Relaxed structures: I4/mmm SnF4(001) on Fd-3m Ge(100)

1 cell of SnF4(001) on 1 of Ge(100), with [010] along [011]; the film is strained by −1.6% and −1.6% in the plane and +0.5% along its normal. The learned potential PET-MAD placed the film on the substrate, for up to three pairs of terminations. DFT then relaxed up to 6 Å on each side of the interface, with the rest of the substrate held and the rest of the film rigid, and the same atoms of each slab alone.

The interface (20 F, 16 Ge, 2 H and 5 Sn atoms), relaxed in r2SCAN+rVV10:
43
Lattice="4.0008 0 0 0 4.0008 0 0 0 56" pbc="T T F"
H 1.194 2.016 6.551
H 2.812 2.007 6.556
Ge 0.005 2.009 7.496
Ge 0.003 0.008 8.873
Ge 2.004 0.005 10.282
Ge 2.001 2.005 11.703
Ge 0 2 13.12
Ge 0 0 14.534
Ge 2 0 15.949
Ge 2 2 17.363
Ge 0 2 18.778
Ge 0 0 20.192
Ge 2 0 21.607
Ge 2 2 23.021
Ge 0.01 1.999 24.456
Ge 3.935 3.999 25.88
Ge 1.943 3.997 27.354
Ge 2.768 1.996 28.598
F 1.565 1.983 30.238
F 3.594 1.965 32.029
F 1.612 3.978 32.035
Sn 1.591 1.98 32.319
F 3.644 3.934 34.108
F 1.622 1.945 34.238
F 3.644 1.935 36.024
F 1.645 3.936 36.026
Sn 3.645 3.936 36.025
F 1.645 1.935 37.943
F 3.644 3.935 37.93
Sn 1.645 1.935 39.848
F 3.645 1.935 39.848
F 1.644 3.936 39.847
F 1.644 1.935 41.752
F 3.645 3.935 41.765
F 3.644 1.935 43.669
F 1.645 3.936 43.67
Sn 3.645 3.936 43.67
F 3.641 3.938 45.565
F 1.638 1.94 45.69
Sn 1.637 1.931 47.584
F 3.637 1.931 47.6
F 1.641 3.933 47.601
F 1.627 1.933 49.464

The strained slab of I4/mmm SnF4(001) alone (20 F and 5 Sn atoms), relaxed in r2SCAN+rVV10:
25
Lattice="4.0008 0 0 0 4.0008 0 0 0 33.6" pbc="T T F"
F 1.645 1.923 7.23
Sn 1.646 1.923 9.104
F 3.646 1.923 9.082
F 1.647 3.924 9.081
F 1.647 1.925 10.997
F 3.65 3.925 11.084
F 3.65 1.924 12.977
F 1.651 3.925 12.978
Sn 3.652 3.925 12.978
F 1.651 1.924 14.895
F 3.651 3.924 14.883
Sn 1.651 1.924 16.8
F 3.651 1.924 16.8
F 1.65 3.925 16.799
F 1.65 1.924 18.705
F 3.652 3.925 18.717
F 3.65 1.924 20.621
F 1.651 3.925 20.623
Sn 3.652 3.925 20.622
F 3.648 3.928 22.518
F 1.644 1.929 22.642
Sn 1.643 1.921 24.537
F 3.643 1.92 24.552
F 1.648 3.922 24.554
F 1.633 1.922 26.417
